Relaxed structures: P63/mmc Mg(10-10) on Pnma ZrPtGe(101)

5 cells of Mg(10-10) on 2 of ZrPtGe(101), with [2-42-3] along [010]; the film is strained by +1.5% and −3.0% in the plane and +0.5% along its normal. The learned potential PET-MAD placed the film on the substrate, for up to three pairs of terminations. DFT then relaxed up to 6 Å on each side of the interface, with the rest of the substrate held and the rest of the film rigid, and the same atoms of each slab alone.

The interface (24 Ge, 50 Mg, 24 Pt and 24 Zr atoms), relaxed in r2SCAN+rVV10:
122
Lattice="-7.9549 0 0 -3.9774 -10.1801 0 0 0 40.32" pbc="T T F"
Ge -8.955 -5.918 6.573
Ge -4.977 -5.918 6.573
Pt -6.969 -0.716 6.883
Pt -2.991 -0.716 6.883
Pt -6.967 -4.609 7.207
Pt -2.99 -4.609 7.207
Ge -8.956 -9.571 7.429
Ge -4.979 -9.571 7.429
Zr -8.951 -2.613 7.385
Zr -4.974 -2.613 7.385
Zr -6.967 -7.595 7.593
Zr -2.99 -7.595 7.593
Ge -6.96 -3.277 9.289
Ge -2.983 -3.277 9.289
Zr -8.948 -5.396 9.372
Zr -4.97 -5.396 9.372
Zr -6.965 -0.447 9.502
Zr -2.987 -0.447 9.502
Pt -8.948 -8.557 9.85
Pt -4.971 -8.557 9.85
Ge -6.961 -7.024 10.364
Ge -2.983 -7.024 10.364
Pt -8.947 -2.555 10.59
Pt -4.97 -2.555 10.59
Pt -6.957 -4.672 11.438
Pt -2.98 -4.672 11.438
Ge -4.972 -0.3 11.624
Ge -0.994 -0.3 11.624
Pt -10.938 -8.961 12.05
Pt -6.96 -8.961 12.05
Zr -8.949 -6.741 12.462
Zr -4.972 -6.741 12.462
Zr -6.961 -1.889 12.736
Zr -2.983 -1.889 12.736
Ge -8.949 -3.983 12.847
Ge -4.972 -3.983 12.847
Ge -6.96 -7.62 14.191
Ge -2.983 -7.62 14.191
Zr -8.949 -9.713 14.302
Zr -4.972 -9.713 14.302
Zr -6.96 -4.861 14.576
Zr -2.983 -4.861 14.576
Pt -8.949 -2.641 14.988
Pt -4.972 -2.641 14.988
Ge -6.964 -1.122 15.411
Ge -2.981 -1.121 15.412
Pt -8.949 -6.992 15.615
Pt -4.973 -7.006 15.62
Pt -10.958 -8.998 16.459
Pt -6.96 -9 16.469
Ge -4.966 -4.698 16.626
Ge -8.956 -4.693 16.654
Pt -6.96 -3.176 17.039
Pt -2.99 -3.16 17.049
Zr -4.977 -0.928 17.509
Zr -0.997 -0.92 17.519
Zr -6.945 -6.293 17.76
Zr -2.998 -6.294 17.778
Ge -8.966 -8.333 17.895
Ge -4.968 -8.368 17.985
Zr -4.983 -3.925 19.234
Ge -7.015 -1.869 19.212
Ge -2.959 -1.824 19.226
Zr -8.953 -3.889 19.288
Zr -10.852 -9.276 19.669
Zr -7.04 -9.194 19.671
Pt -8.932 -6.937 20.026
Pt -4.942 -7.021 20.131
Ge -6.918 -5.467 20.445
Ge -3.006 -5.425 20.434
Pt -5.007 -1.22 20.549
Pt -1.006 -1.274 20.757
Mg -6.627 -3.043 21.719
Mg -3.277 -3.035 21.686
Mg -4.986 -9.039 21.994
Mg -10.464 -7.512 22.162
Mg -8.951 -4.947 22.284
Mg -7.468 -7.505 22.396
Mg -3.455 -0.287 22.418
Mg -4.943 -5.65 22.577
Mg -6.464 -0.277 22.651
Mg -0.967 -2.018 23.239
Mg -4.56 -2.317 24.503
Mg -7.015 -4.289 24.653
Mg -3.785 -8.308 24.786
Mg -9.37 -6.332 24.86
Mg -2.146 -0.064 25.028
Mg -8.946 -9.382 25.504
Mg -6.551 -7.259 25.613
Mg -4.209 -5.255 25.674
Mg -7.317 -1.236 25.722
Mg -1.807 -3.285 25.783
Mg -4.973 -9.336 27.596
Mg -10.541 -7.3 27.596
Mg -8.154 -5.264 27.596
Mg -5.768 -3.228 27.596
Mg -3.381 -1.192 27.596
Mg -7.757 -8.318 28.508
Mg -5.37 -6.282 28.508
Mg -2.984 -4.246 28.508
Mg -8.552 -2.21 28.508
Mg -6.166 -0.173 28.508
Mg -3.778 -8.317 30.354
Mg -9.347 -6.281 30.354
Mg -6.96 -4.245 30.354
Mg -4.574 -2.209 30.354
Mg -2.187 -0.173 30.354
Mg -8.951 -9.336 31.229
Mg -6.564 -7.3 31.229
Mg -4.178 -5.264 31.229
Mg -1.791 -3.228 31.229
Mg -7.36 -1.192 31.229
Mg -4.974 -9.339 33.135
Mg -10.542 -7.303 33.135
Mg -8.155 -5.266 33.135
Mg -5.769 -3.231 33.135
Mg -3.382 -1.195 33.135
Mg -7.757 -8.319 33.934
Mg -5.37 -6.283 33.934
Mg -2.984 -4.247 33.934
Mg -8.552 -2.211 33.934
Mg -6.166 -0.175 33.934

The slab of Pnma ZrPtGe(101) alone (24 Ge, 24 Pt and 24 Zr atoms), relaxed in r2SCAN+rVV10:
72
Lattice="-7.9549 0 0 -3.9774 -10.1801 0 0 0 26.88" pbc="T T F"
Ge -8.955 -5.918 6.5
Ge -4.977 -5.918 6.5
Pt -6.969 -0.716 6.811
Pt -2.991 -0.716 6.811
Pt -6.967 -4.609 7.134
Pt -2.99 -4.609 7.134
Zr -8.951 -2.613 7.313
Zr -4.974 -2.613 7.313
Ge -8.956 -9.571 7.356
Ge -4.979 -9.571 7.356
Zr -6.967 -7.595 7.52
Zr -2.99 -7.595 7.52
Ge -6.96 -3.277 9.216
Ge -2.983 -3.277 9.216
Zr -8.948 -5.396 9.3
Zr -4.97 -5.396 9.3
Zr -6.965 -0.447 9.43
Zr -2.987 -0.447 9.43
Pt -8.948 -8.557 9.777
Pt -4.971 -8.557 9.777
Ge -6.961 -7.024 10.291
Ge -2.983 -7.024 10.291
Pt -8.947 -2.555 10.517
Pt -4.97 -2.555 10.517
Pt -6.957 -4.672 11.365
Pt -2.98 -4.672 11.365
Ge -4.972 -0.3 11.552
Ge -0.994 -0.3 11.552
Pt -10.938 -8.961 11.977
Pt -6.96 -8.961 11.977
Zr -8.949 -6.741 12.389
Zr -4.972 -6.741 12.389
Zr -6.961 -1.889 12.663
Zr -2.983 -1.889 12.663
Ge -8.949 -3.983 12.774
Ge -4.972 -3.983 12.774
Ge -6.96 -7.62 14.118
Ge -2.983 -7.62 14.118
Zr -8.949 -9.713 14.229
Zr -4.972 -9.713 14.229
Zr -6.96 -4.861 14.503
Zr -2.983 -4.861 14.503
Pt -8.949 -2.641 14.915
Pt -4.972 -2.641 14.915
Ge -6.959 -1.153 15.323
Ge -2.981 -1.152 15.324
Pt -8.952 -6.937 15.533
Pt -4.974 -6.937 15.533
Pt -10.953 -9.082 16.385
Pt -6.978 -9.082 16.386
Ge -8.95 -4.608 16.623
Ge -4.972 -4.608 16.625
Pt -6.961 -3.075 17.118
Pt -2.983 -3.075 17.118
Zr -4.971 -1.025 17.438
Zr -0.994 -1.024 17.439
Ge -8.964 -8.405 17.702
Ge -4.986 -8.405 17.698
Zr -6.963 -6.26 17.664
Zr -2.984 -6.26 17.663
Zr -8.955 -4.045 19.387
Zr -4.978 -4.043 19.389
Ge -6.97 -2.127 19.556
Ge -2.994 -2.127 19.556
Zr -10.942 -9.015 19.668
Zr -6.958 -9.015 19.669
Pt -8.924 -6.926 19.655
Pt -4.946 -6.924 19.651
Pt -4.986 -0.712 19.996
Pt -1.008 -0.717 20
Ge -6.946 -5.7 20.529
Ge -2.969 -5.7 20.528

The strained slab of P63/mmc Mg(10-10) alone (50 Mg atoms), relaxed in r2SCAN+rVV10:
50
Lattice="-7.9549 0 0 -3.9774 -10.1801 0 0 0 25.6" pbc="T T F"
Mg -4.987 -9.335 6.854
Mg -10.555 -7.299 6.854
Mg -8.169 -5.263 6.854
Mg -5.782 -3.227 6.854
Mg -3.396 -1.191 6.854
Mg -7.771 -8.318 7.662
Mg -5.384 -6.282 7.662
Mg -2.998 -4.245 7.662
Mg -8.566 -2.21 7.662
Mg -6.18 -0.173 7.662
Mg -3.794 -8.317 9.603
Mg -9.363 -6.281 9.603
Mg -6.976 -4.245 9.603
Mg -4.59 -2.209 9.603
Mg -2.203 -0.173 9.603
Mg -8.965 -9.335 10.485
Mg -6.579 -7.299 10.485
Mg -4.192 -5.263 10.485
Mg -1.806 -3.227 10.485
Mg -7.374 -1.19 10.485
Mg -4.989 -9.335 12.343
Mg -10.558 -7.299 12.343
Mg -8.171 -5.263 12.343
Mg -5.785 -3.227 12.343
Mg -3.398 -1.191 12.343
Mg -7.773 -8.317 13.255
Mg -5.387 -6.281 13.255
Mg -3.001 -4.245 13.255
Mg -8.569 -2.209 13.255
Mg -6.182 -0.173 13.255
Mg -3.795 -8.316 15.101
Mg -9.363 -6.28 15.101
Mg -6.977 -4.244 15.101
Mg -4.59 -2.208 15.101
Mg -2.204 -0.172 15.101
Mg -8.967 -9.335 15.977
Mg -6.581 -7.299 15.977
Mg -4.195 -5.263 15.977
Mg -1.808 -3.227 15.977
Mg -7.377 -1.191 15.977
Mg -4.99 -9.338 17.883
Mg -10.559 -7.302 17.883
Mg -8.172 -5.266 17.883
Mg -5.786 -3.23 17.883
Mg -3.399 -1.194 17.883
Mg -7.774 -8.318 18.681
Mg -5.387 -6.282 18.681
Mg -3.001 -4.246 18.681
Mg -8.569 -2.21 18.681
Mg -6.183 -0.174 18.681

The interface (24 Ge, 50 Mg, 24 Pt and 24 Zr atoms), relaxed in r2SCAN+rVV10:
122
Lattice="-7.9549 0 0 -3.9774 -10.1801 0 0 0 40.96" pbc="T T F"
Ge -10.936 -8.999 6.78
Ge -6.958 -8.999 6.78
Zr -4.973 -0.873 7.15
Zr -0.996 -0.873 7.15
Zr -6.963 -6.201 7.368
Zr -2.986 -6.201 7.368
Ge -6.962 -2.727 7.7
Ge -2.984 -2.727 7.7
Pt -8.952 -4.23 7.752
Pt -4.975 -4.23 7.752
Pt -8.947 -8.443 8.299
Pt -4.97 -8.443 8.299
Pt -6.957 -0.3 9.098
Pt -2.98 -0.3 9.098
Ge -8.95 -6.147 9.371
Ge -4.972 -6.147 9.371
Pt -6.959 -4.571 9.789
Pt -2.982 -4.571 9.789
Zr -4.975 -2.409 10.09
Zr -0.997 -2.409 10.09
Zr -10.939 -7.729 10.425
Zr -6.961 -7.729 10.425
Ge -8.949 -9.82 10.534
Ge -4.971 -9.82 10.534
Ge -6.96 -3.241 11.887
Ge -2.983 -3.241 11.887
Zr -8.949 -5.334 11.998
Zr -4.972 -5.334 11.998
Zr -6.96 -0.482 12.272
Zr -2.983 -0.482 12.272
Pt -8.949 -8.442 12.684
Pt -4.972 -8.442 12.684
Ge -6.96 -6.924 13.11
Ge -2.983 -6.924 13.11
Pt -8.949 -2.607 13.331
Pt -4.972 -2.607 13.331
Pt -6.961 -4.616 14.139
Pt -2.983 -4.616 14.139
Ge -4.972 -0.3 14.361
Ge -0.994 -0.3 14.361
Pt -10.938 -8.961 14.786
Pt -6.96 -8.961 14.786
Zr -8.949 -6.741 15.198
Zr -4.972 -6.741 15.198
Zr -6.961 -1.889 15.472
Zr -2.983 -1.889 15.472
Ge -8.949 -3.983 15.583
Ge -4.972 -3.983 15.583
Ge -6.965 -7.619 16.922
Ge -2.982 -7.632 16.91
Zr -8.944 -9.739 17.049
Zr -4.973 -9.739 17.055
Zr -2.991 -4.864 17.317
Zr -6.952 -4.846 17.318
Pt -8.959 -2.612 17.698
Pt -4.981 -2.628 17.717
Ge -6.955 -1.127 18.169
Ge -3.002 -1.15 18.195
Pt -8.96 -7.015 18.317
Pt -4.96 -6.959 18.289
Pt -10.919 -9.009 19.206
Pt -6.971 -9.029 19.175
Ge -8.969 -4.652 19.311
Ge -4.954 -4.627 19.393
Pt -6.974 -3.061 19.908
Pt -2.986 -3.06 19.931
Zr -0.962 -0.991 20.226
Zr -6.963 -6.287 20.349
Zr -5.028 -0.976 20.328
Ge -4.983 -8.246 20.546
Zr -2.967 -6.232 20.519
Ge -8.908 -8.351 20.67
Mg -8.704 -4.025 21.816
Mg -5.375 -3.869 21.943
Mg -11.086 -8.99 22.168
Mg -6.615 -9.361 22.251
Mg -2.917 -2.166 22.467
Mg -8.563 -6.955 22.887
Mg -7.48 -1.695 22.99
Mg -5.354 -6.778 23.084
Mg -4.996 -0.137 23.53
Mg -2.982 -5.071 23.558
Mg -7.526 -4.863 24.791
Mg -5.012 -2.974 24.955
Mg -4.266 -9.252 25.062
Mg -2.624 -1.018 25.264
Mg -9.994 -7.241 25.376
Mg -7.103 -8.11 25.625
Mg -4.765 -6.041 26.108
Mg -7.805 -2.052 26.15
Mg -2.282 -4.035 26.23
Mg -9.458 -10.176 26.346
Mg -11.06 -8.143 28.013
Mg -8.674 -6.107 28.013
Mg -6.287 -4.072 28.013
Mg -3.901 -2.035 28.013
Mg -1.514 0.001 28.013
Mg -8.276 -9.162 28.925
Mg -5.89 -7.125 28.925
Mg -3.503 -5.09 28.925
Mg -9.072 -3.054 28.925
Mg -6.685 -1.018 28.925
Mg -4.298 -9.161 30.771
Mg -9.866 -7.125 30.771
Mg -7.479 -5.089 30.771
Mg -5.093 -3.053 30.771
Mg -2.707 -1.017 30.771
Mg -7.084 -8.144 31.647
Mg -4.697 -6.108 31.647
Mg -2.311 -4.072 31.647
Mg -7.879 -2.036 31.647
Mg -5.493 0 31.647
Mg -11.061 -8.146 33.553
Mg -8.675 -6.11 33.553
Mg -6.288 -4.074 33.553
Mg -3.902 -2.038 33.553
Mg -1.515 -0.002 33.553
Mg -8.276 -9.163 34.351
Mg -5.89 -7.127 34.351
Mg -3.503 -5.091 34.351
Mg -9.072 -3.055 34.351
Mg -6.685 -1.019 34.351

The slab of Pnma ZrPtGe(101) alone (24 Ge, 24 Pt and 24 Zr atoms), relaxed in r2SCAN+rVV10:
72
Lattice="-7.9549 0 0 -3.9774 -10.1801 0 0 0 28" pbc="T T F"
Ge -10.936 -8.999 7.038
Ge -6.958 -8.999 7.038
Zr -4.973 -0.873 7.407
Zr -0.996 -0.873 7.407
Zr -6.963 -6.201 7.626
Zr -2.986 -6.201 7.626
Pt -8.952 -4.23 8.009
Pt -4.975 -4.23 8.009
Ge -6.962 -2.727 7.958
Ge -2.984 -2.727 7.958
Pt -8.947 -8.443 8.557
Pt -4.97 -8.443 8.557
Pt -6.957 -0.3 9.356
Pt -2.98 -0.3 9.356
Ge -8.95 -6.147 9.629
Ge -4.972 -6.147 9.629
Pt -6.959 -4.571 10.047
Pt -2.982 -4.571 10.047
Zr -4.975 -2.409 10.348
Zr -0.997 -2.409 10.348
Zr -10.939 -7.729 10.683
Zr -6.961 -7.729 10.683
Ge -8.949 -9.82 10.792
Ge -4.971 -9.82 10.792
Ge -6.96 -3.241 12.145
Ge -2.983 -3.241 12.145
Zr -8.949 -5.334 12.256
Zr -4.972 -5.334 12.256
Zr -6.96 -0.482 12.53
Zr -2.983 -0.482 12.53
Pt -8.949 -8.442 12.942
Pt -4.972 -8.442 12.942
Ge -6.96 -6.924 13.367
Ge -2.983 -6.924 13.367
Pt -8.949 -2.607 13.589
Pt -4.972 -2.607 13.589
Pt -6.961 -4.616 14.397
Pt -2.983 -4.616 14.397
Ge -4.972 -0.3 14.618
Ge -0.994 -0.3 14.618
Pt -10.938 -8.961 15.044
Pt -6.96 -8.961 15.044
Zr -8.949 -6.741 15.456
Zr -4.972 -6.741 15.456
Zr -6.961 -1.889 15.73
Zr -2.983 -1.889 15.73
Ge -8.949 -3.983 15.841
Ge -4.972 -3.983 15.841
Ge -6.959 -7.594 17.192
Ge -2.982 -7.594 17.193
Zr -8.947 -9.677 17.291
Zr -4.97 -9.677 17.291
Zr -6.958 -4.83 17.631
Zr -2.981 -4.83 17.631
Pt -8.945 -2.608 17.914
Pt -4.967 -2.608 17.914
Ge -6.959 -1.071 18.373
Ge -2.981 -1.071 18.373
Pt -8.947 -6.941 18.627
Pt -4.97 -6.941 18.627
Pt -10.935 -8.989 19.464
Pt -6.958 -8.989 19.464
Ge -8.946 -4.485 20.03
Ge -4.969 -4.485 20.03
Pt -6.959 -3.014 19.958
Pt -2.981 -3.014 19.958
Zr -4.975 -1.032 20.352
Zr -0.998 -1.032 20.352
Zr -6.962 -6.33 20.586
Zr -2.984 -6.33 20.586
Ge -8.946 -8.389 20.966
Ge -4.969 -8.389 20.966

The interface (24 Ge, 50 Mg, 24 Pt and 24 Zr atoms), relaxed in r2SCAN+rVV10:
122
Lattice="-7.9549 0 0 -3.9774 -10.1801 0 0 0 40.96" pbc="T T F"
Pt -8.949 -8.265 6.701
Pt -4.972 -8.265 6.701
Ge -8.958 -5.829 7.174
Ge -4.981 -5.829 7.174
Pt -6.973 -0.584 7.462
Pt -2.995 -0.584 7.462
Pt -6.971 -4.649 7.966
Pt -2.993 -4.649 7.966
Zr -4.972 -2.5 8.164
Zr -0.994 -2.5 8.164
Zr -6.964 -7.587 8.37
Zr -2.986 -7.587 8.37
Ge -8.961 -9.842 8.551
Ge -4.984 -9.842 8.551
Ge -6.959 -3.249 9.994
Ge -2.982 -3.249 9.994
Zr -8.947 -5.346 10.103
Zr -4.97 -5.346 10.103
Zr -6.966 -0.497 10.326
Zr -2.989 -0.497 10.326
Pt -8.946 -8.462 10.649
Pt -4.969 -8.462 10.649
Ge -6.959 -6.972 11.149
Ge -2.982 -6.972 11.149
Pt -8.947 -2.592 11.39
Pt -4.969 -2.592 11.39
Pt -6.961 -4.616 12.181
Pt -2.983 -4.616 12.181
Ge -4.972 -0.3 12.402
Ge -0.994 -0.3 12.402
Pt -10.938 -8.961 12.828
Pt -6.96 -8.961 12.828
Zr -8.949 -6.741 13.24
Zr -4.972 -6.741 13.24
Zr -6.961 -1.889 13.513
Zr -2.983 -1.889 13.513
Ge -8.949 -3.983 13.624
Ge -4.972 -3.983 13.624
Ge -6.96 -7.62 14.969
Ge -2.983 -7.62 14.969
Zr -8.949 -9.713 15.08
Zr -4.972 -9.713 15.08
Zr -6.96 -4.861 15.354
Zr -2.983 -4.861 15.354
Pt -8.948 -2.625 15.759
Pt -4.969 -2.627 15.761
Ge -6.958 -1.131 16.197
Ge -2.983 -1.129 16.193
Pt -8.946 -6.98 16.392
Pt -4.976 -6.982 16.39
Pt -10.943 -9.02 17.233
Pt -6.98 -9.017 17.235
Ge -8.945 -4.667 17.426
Ge -4.972 -4.672 17.431
Pt -6.958 -3.163 17.829
Pt -2.982 -3.151 17.833
Zr -1.004 -0.962 18.329
Zr -4.963 -0.949 18.328
Zr -6.962 -6.278 18.546
Zr -2.98 -6.281 18.499
Ge -5.004 -8.355 18.629
Ge -8.934 -8.345 18.68
Ge -6.967 -1.884 20.039
Zr -8.98 -3.914 20.073
Zr -4.933 -3.9 20.081
Ge -2.977 -1.87 20.09
Zr -10.974 -9.097 20.318
Zr -6.926 -9.176 20.434
Pt -8.87 -6.982 20.839
Pt -5.003 -7.03 20.819
Ge -2.959 -5.595 21.162
Ge -6.947 -5.383 21.189
Mg -5.066 -1.036 21.647
Mg -0.872 -1.129 21.763
Mg -3.108 -3.127 22.613
Mg -6.795 -3.197 22.76
Mg -9.475 -8.566 22.892
Mg -6.964 -7.397 22.905
Mg -4.818 -5.465 23.038
Mg -4.449 -8.638 23.105
Mg -9.101 -5.388 23.195
Mg -2.996 -0.225 23.589
Mg -6.427 -0.582 24.772
Mg -1.003 -2.522 24.914
Mg -3.28 -4.57 25.422
Mg -8.047 -8.575 25.542
Mg -5.683 -6.647 25.521
Mg -10.835 -7.662 25.949
Mg -6.135 -3.516 26.045
Mg -5.226 -9.74 26.155
Mg -8.46 -5.553 26.21
Mg -3.73 -1.546 26.225
Mg -9.265 -9.647 28.087
Mg -6.878 -7.611 28.087
Mg -4.492 -5.575 28.087
Mg -2.105 -3.539 28.087
Mg -7.674 -1.503 28.087
Mg -4.094 -8.629 28.998
Mg -9.662 -6.593 28.998
Mg -7.276 -4.557 28.998
Mg -4.889 -2.521 28.998
Mg -2.503 -0.485 28.998
Mg -8.07 -8.629 30.845
Mg -5.684 -6.593 30.845
Mg -3.297 -4.557 30.845
Mg -8.866 -2.521 30.845
Mg -6.479 -0.485 30.845
Mg -5.288 -9.648 31.72
Mg -10.856 -7.612 31.72
Mg -8.47 -5.576 31.72
Mg -6.083 -3.54 31.72
Mg -3.697 -1.504 31.72
Mg -9.266 -9.65 33.626
Mg -6.879 -7.614 33.626
Mg -4.493 -5.578 33.626
Mg -2.106 -3.542 33.626
Mg -7.675 -1.506 33.626
Mg -4.094 -8.631 34.425
Mg -9.662 -6.595 34.425
Mg -7.276 -4.559 34.425
Mg -4.889 -2.523 34.425
Mg -2.503 -0.487 34.425

The slab of Pnma ZrPtGe(101) alone (24 Ge, 24 Pt and 24 Zr atoms), relaxed in r2SCAN+rVV10:
72
Lattice="-7.9549 0 0 -3.9774 -10.1801 0 0 0 28" pbc="T T F"
Pt -8.949 -8.265 6.757
Pt -4.972 -8.265 6.757
Ge -8.958 -5.829 7.23
Ge -4.981 -5.829 7.23
Pt -6.973 -0.584 7.518
Pt -2.995 -0.584 7.518
Pt -6.971 -4.649 8.022
Pt -2.993 -4.649 8.022
Zr -4.972 -2.5 8.22
Zr -0.994 -2.5 8.22
Zr -6.964 -7.587 8.426
Zr -2.986 -7.587 8.426
Ge -8.961 -9.842 8.607
Ge -4.984 -9.842 8.607
Ge -6.959 -3.249 10.05
Ge -2.982 -3.249 10.05
Zr -8.947 -5.346 10.159
Zr -4.97 -5.346 10.159
Zr -6.966 -0.497 10.382
Zr -2.989 -0.497 10.382
Pt -8.946 -8.462 10.705
Pt -4.969 -8.462 10.705
Ge -6.959 -6.972 11.205
Ge -2.982 -6.972 11.205
Pt -8.947 -2.592 11.446
Pt -4.969 -2.592 11.446
Pt -6.961 -4.616 12.236
Pt -2.983 -4.616 12.236
Ge -4.972 -0.3 12.458
Ge -0.994 -0.3 12.458
Pt -10.938 -8.961 12.884
Pt -6.96 -8.961 12.884
Zr -8.949 -6.741 13.295
Zr -4.972 -6.741 13.295
Zr -6.961 -1.889 13.569
Zr -2.983 -1.889 13.569
Ge -8.949 -3.983 13.68
Ge -4.972 -3.983 13.68
Ge -6.96 -7.62 15.025
Ge -2.983 -7.62 15.025
Zr -8.949 -9.713 15.136
Zr -4.972 -9.713 15.136
Zr -6.96 -4.861 15.41
Zr -2.983 -4.861 15.41
Pt -8.947 -2.632 15.829
Pt -4.97 -2.632 15.829
Ge -6.96 -1.139 16.262
Ge -2.982 -1.139 16.262
Pt -8.95 -6.952 16.462
Pt -4.973 -6.952 16.462
Pt -10.942 -9 17.245
Pt -6.965 -9 17.245
Ge -8.947 -4.636 17.532
Ge -4.969 -4.636 17.532
Pt -6.956 -3.148 17.967
Pt -2.979 -3.148 17.967
Zr -4.976 -1.02 18.377
Zr -0.999 -1.02 18.377
Ge -8.949 -8.458 18.645
Ge -4.972 -8.458 18.645
Zr -6.96 -6.287 18.575
Zr -2.983 -6.287 18.575
Zr -8.945 -3.924 20.249
Zr -4.967 -3.924 20.249
Ge -6.977 -1.806 20.196
Ge -3 -1.806 20.196
Zr -10.926 -9.055 20.405
Zr -6.948 -9.055 20.405
Pt -8.947 -6.982 20.596
Pt -4.97 -6.982 20.597
Ge -6.961 -5.627 21.326
Ge -2.984 -5.627 21.327
